Relaxed surfaces of BiSbO3 (Imma)

Miller indices refer to the conventional cell with roughly a = 7.9 Å, b = 7.9 Å, c = 11.2 Å. A slab's termination, or an adsorbate's site, needn't be the most stable one. Unless it was free, the lattice is the bulk crystal's, which may come from another functional.

A (111) slab (20 Bi, 60 O and 20 Sb atoms), relaxed in r2SCAN:
100
Lattice="11.3524 0 0 5.4536 12.496 0 0 0 29.6546" pbc="T T F"
O 6.849 9.755 7.379
Sb 5.59 11.237 7.545
O 1.433 0.019 8.338
O 9.965 0.917 8.553
Bi 11.344 2.496 8.68
Bi 8.206 8.858 8.66
O 4.749 10.62 9.202
O 9.071 10.692 9.206
O 9.892 3.848 9.359
Sb 8.699 0.132 9.819
O 12.62 4.649 9.782
Sb 8.215 12.365 9.808
Sb 11.289 6.094 9.912
O 6.836 8.607 10.198
O 7.829 1.817 10.307
O 12.074 1.929 10.568
O 12.512 7.41 10.769
Bi 8.553 3.667 10.943
O 9.596 8.462 10.987
Bi 5.577 10.048 11.042
Bi 11.03 10.023 11.086
Bi 2.608 3.813 11.204
O 6.963 11.635 11.156
O 9.928 0.019 11.392
O 10.398 5.56 11.589
O 3.371 5.715 11.724
O 9.685 11.431 11.885
Sb 11.157 1.357 12.229
Sb 13.806 7.37 12.261
Sb 8.331 7.718 12.307
O 12.423 12.182 12.261
Sb 5.694 1.18 12.417
O 9.874 2.854 12.367
O 12.574 3.642 12.75
O 7.512 9.418 12.873
O 11.8 9.433 12.975
O 6.951 2.489 13.254
Bi 11.183 5.032 13.489
Bi 8.339 11.284 13.483
O 3.944 3.525 13.555
O 12.569 6.634 13.603
Bi 13.775 11.32 13.641
Bi 5.317 5.142 13.662
O 9.642 7.584 13.817
O 4.828 0.622 14.11
O 9.106 0.705 14.243
O 3.942 6.517 14.43
Sb 10.93 8.861 14.651
Sb 8.221 2.385 14.782
O 6.677 7.269 14.808
O 9.684 10.376 14.847
Sb 2.687 2.763 14.873
Sb 5.431 8.784 15.004
O 12.419 11.128 15.225
O 13.153 4.444 15.412
O 6.079 4.527 15.544
O 6.719 10.061 15.837
Bi 5.59 0.007 15.992
Bi 13.938 6.325 16.014
O 6.964 1.624 16.1
O 15.145 11.011 16.051
Bi 11.077 0.117 16.166
Bi 8.022 6.361 16.171
O 3.956 2.66 16.401
O 4.56 8.211 16.679
O 8.849 8.227 16.781
O 9.686 1.507 16.904
Sb 5.213 3.968 17.237
O 1.033 2.295 17.288
Sb 8.03 9.927 17.347
Sb 11.102 3.792 17.426
O 3.938 5.463 17.393
Sb 13.908 10.274 17.394
O 6.676 6.214 17.77
O 12.99 11.93 17.931
O 5.963 12.085 18.066
O 12.332 5.13 18.262
Bi 8.299 1.336 18.45
O 9.398 6.01 18.499
Bi 5.331 7.622 18.569
Bi 10.784 7.596 18.613
Bi 2.355 1.482 18.711
O 6.765 9.183 18.668
O 15.201 10.235 18.885
O 10.186 3.22 19.086
O 3.078 3.332 19.348
O 9.525 9.037 19.456
Sb 5.072 11.55 19.743
Sb 2.209 5.017 19.836
Sb 8.146 5.28 19.847
O 9.64 0.499 19.873
O 1.015 1.301 20.296
O 7.29 6.952 20.448
O 11.612 7.024 20.453
Bi 10.916 2.653 20.975
Bi 8.154 8.786 20.995
O 12.295 4.231 21.102
O 9.474 5.13 21.317
Sb 10.771 6.408 22.11
O 9.512 7.89 22.275

A (323) slab (24 Bi, 72 O and 24 Sb atoms), relaxed in r2SCAN:
120
Lattice="13.6343 0 0 2.2762 13.8551 0 0 0 28.3608" pbc="T T F"
Sb 1.069 1.029 7.338
O 1.92 2.777 7.5
O 15.612 12.454 7.924
Bi 13.608 13.032 8.172
O 13.02 1.539 8.256
O 12.972 11.069 8.512
O 1.984 0.202 8.86
Sb 3.217 11.401 9.009
Bi 2.202 4.114 9.056
Sb 10.328 11.319 9.143
O 2.034 9.857 9.24
O 11.131 13.118 9.332
O 13.813 4.059 9.621
O 8.864 8.751 9.791
Sb 12.632 2.509 9.945
Bi 13.686 9.656 9.857
Bi 6.895 9.417 10.012
O 8.646 11.779 10.112
O 13.848 13.586 10.189
O 2.992 2.695 10.347
O 6.174 7.482 10.361
O 11.197 10.453 10.693
Bi 2.192 0.829 10.849
O 2.833 12.264 10.773
Sb 10.025 7.669 10.924
Bi 9.102 0.566 10.981
Sb 3.51 7.807 10.965
O 13.817 1.423 11.099
O 8.804 6.171 11.159
O 4.358 9.573 11.169
O 7.058 0.431 11.509
O 13.895 10.919 11.531
O 2.017 5.088 11.615
Sb 14.751 12.692 11.709
Bi 6.793 6.073 11.755
Sb 8.181 12.721 11.787
Bi 13.639 5.708 11.857
O 1.796 8.254 11.906
O 7.093 9.985 12.028
O 12.904 3.799 12.3
O 12.096 12.988 12.313
O 4.362 6.942 12.536
O 9.671 8.611 12.647
Sb 3.218 4.007 12.745
Bi 11.384 11.057 12.717
Bi 4.568 10.876 12.827
Sb 10.218 4.147 12.935
O 2.004 2.48 13.043
O 9.353 11.649 12.956
O 11.108 5.905 13.066
O 7.071 7.339 13.41
O 2.53 10.718 13.387
O 8.827 1.498 13.583
Sb 7.959 9.098 13.568
Sb 14.983 9.153 13.625
Bi 13.601 2.367 13.661
Bi 6.803 2.079 13.786
O 8.543 4.638 13.898
O 13.891 6.293 13.877
O 6.082 0.153 14.192
O 5.288 9.433 14.169
O 11.113 3.292 14.484
O 2.827 4.948 14.463
Bi 4.566 7.506 14.575
Sb 10.021 0.432 14.736
Bi 11.403 7.219 14.699
Sb 3.411 0.488 14.793
O 2.542 8.088 14.778
O 4.299 2.247 14.951
O 11.116 12.723 14.974
O 13.896 3.681 15.295
O 9.366 7.106 15.318
Sb 1.151 5.438 15.426
O 4.293 11.792 15.405
Bi 9.078 12.564 15.534
Sb 8.152 5.579 15.616
Bi 2.262 12.383 15.644
O 1.698 0.974 15.714
O 7.008 2.643 15.825
O 15.184 10.452 16.047
O 12.099 5.787 16.06
O 6.552 13.455 16.332
O 9.573 1.331 16.455
Bi 11.365 3.878 16.504
Bi 4.576 3.513 16.606
Sb 5.465 10.72 16.574
O 9.352 4.498 16.746
Sb 12.529 10.748 16.652
O 13.385 12.521 16.83
O 4.312 9.154 16.852
O 7.012 0.012 17.192
O 2.566 3.414 17.202
O 11.187 8.162 17.261
Sb 7.86 1.778 17.396
Sb 1.344 1.916 17.437
Bi 2.267 9.019 17.38
Bi 9.178 8.756 17.512
O 10.813 11.176 17.588
O 2.449 12.988 17.668
O 5.196 2.104 18
O 8.378 6.891 18.013
O 13.432 9.855 18.172
O 5 11.661 18.249
Bi 4.474 0.168 18.348
Sb 12.372 7.077 18.415
Bi 13.594 13.784 18.503
O 2.505 0.835 18.57
O 11.191 5.526 18.74
O 2.515 10.323 19.029
O 11.612 13.584 19.121
Sb 3.318 12.122 19.217
Bi 9.167 5.472 19.304
Sb 10.429 12.04 19.352
O 9.386 9.383 19.501
O 14.308 12.371 19.849
O 11.984 8.047 20.105
Bi 13.672 10.408 20.189
O 11.668 10.986 20.437
O 9.449 6.808 20.861
Sb 10.3 8.557 21.023

A (233) slab (24 Bi, 72 O and 24 Sb atoms), relaxed in r2SCAN:
120
Lattice="13.6762 0 0 2.0845 13.6602 0 0 0 28.6502" pbc="T T F"
Bi 14.643 11.29 7.348
O 2.959 11.868 7.571
O 12.249 10.374 8.053
O 14.961 9.424 8.183
Sb 12.411 8.409 8.319
O 10.511 8.136 8.827
O 14.052 12.391 9.041
Sb 4.198 11.849 9.065
Bi 10.179 5.225 9.224
Bi 11.373 11.932 9.205
O 9.572 10.852 9.443
O 12.206 5.719 9.459
O 3.914 9.994 9.608
O 7.724 4.192 9.919
O 10.457 3.311 10.028
Bi 2.145 8.949 10.023
Sb 9.216 9.016 10.044
Sb 7.977 2.255 10.165
O 13.123 8.476 10.163
O 2.998 12.724 10.374
O 6.1 1.871 10.693
Sb 14.786 12.409 10.878
Sb 13.414 5.669 10.99
O 9.553 6.167 10.99
O 12.26 11.379 11.005
Bi 7.937 12.544 11.029
Bi 6.825 5.671 11.155
O 14.922 10.464 11.175
O 9.972 13.066 11.31
O 5.063 4.529 11.395
O 13.084 3.819 11.489
O 10.383 8.948 11.637
O 5.377 11.508 11.746
Bi 11.32 2.747 11.838
Bi 12.418 9.483 11.9
O 8.122 10.646 11.912
O 8.688 2.267 12.008
Sb 4.793 2.657 11.953
Sb 5.56 9.564 12.027
O 12.207 6.553 12.31
O 3.656 9.219 12.537
Sb 10.307 6.186 12.818
O 7.271 13.493 12.802
O 7.768 5.102 12.924
Bi 4.485 13.035 12.911
Sb 11.139 13.015 12.901
Bi 3.429 6.131 13.018
O 10.477 4.234 13.066
O 5.458 6.724 13.258
O 2.696 11.931 13.265
O 10.795 11.151 13.444
O 5.966 2.625 13.535
O 0.941 5.183 13.726
Bi 8.986 10.061 13.723
Bi 7.982 3.198 13.788
Sb 2.397 10.061 13.837
O 3.667 4.271 13.924
O 6.266 9.626 13.877
Sb 1.114 3.232 13.991
O 7.781 0.216 14.172
O 12.876 2.893 14.478
O 5.399 12.498 14.726
Sb 7.952 13.537 14.66
Sb 6.668 6.708 14.814
O 2.8 7.143 14.773
Bi 13.756 6.708 14.927
O 8.125 11.586 14.924
Bi 14.759 13.571 14.862
O 1.015 0.483 15.115
O 11.946 5.618 15.206
O 6.37 4.838 15.386
O 3.608 10.044 15.392
Bi 5.637 10.638 15.632
O 12.265 12.535 15.584
Bi 4.58 3.734 15.739
Sb 11.602 3.753 15.749
O 14.973 11.667 15.726
O 1.795 3.276 15.849
Sb 12.435 10.583 15.833
O 5.409 7.55 16.113
O 10.534 10.216 16.341
O 11.969 0.841 16.642
Sb 3.505 7.205 16.623
Sb 2.188 0.451 16.697
O 0.943 6.123 16.738
Bi 10.324 7.286 16.75
Bi 9.337 0.361 16.812
O 3.688 5.261 16.905
O 12.358 7.821 17.014
O 9.658 12.95 17.161
O 12.77 3.703 17.341
O 4.002 12.24 17.255
O 7.82 6.305 17.476
Bi 2.241 11.098 17.495
Bi 1.129 4.225 17.621
O 10.482 5.39 17.645
O 13.189 10.601 17.66
Sb 9.328 11.1 17.66
Sb 7.956 4.36 17.772
O 0.881 1.237 17.958
O 6.068 4.045 18.276
Sb 12.68 0.854 18.485
O 9.619 8.292 18.487
Bi 6.92 7.82 18.627
Sb 13.526 7.753 18.606
O 12.285 13.458 18.622
O 15.018 12.577 18.731
O 5.151 6.775 19.042
O 13.169 5.917 19.207
O 10.536 11.05 19.192
Bi 11.368 4.837 19.445
Bi 12.563 11.544 19.426
O 8.689 4.378 19.61
Sb 4.868 4.92 19.585
O 12.231 8.633 19.823
Sb 10.331 8.359 20.331
O 7.781 7.345 20.468
O 10.493 6.395 20.598
O 6.106 4.901 21.079
Bi 8.099 5.479 21.302
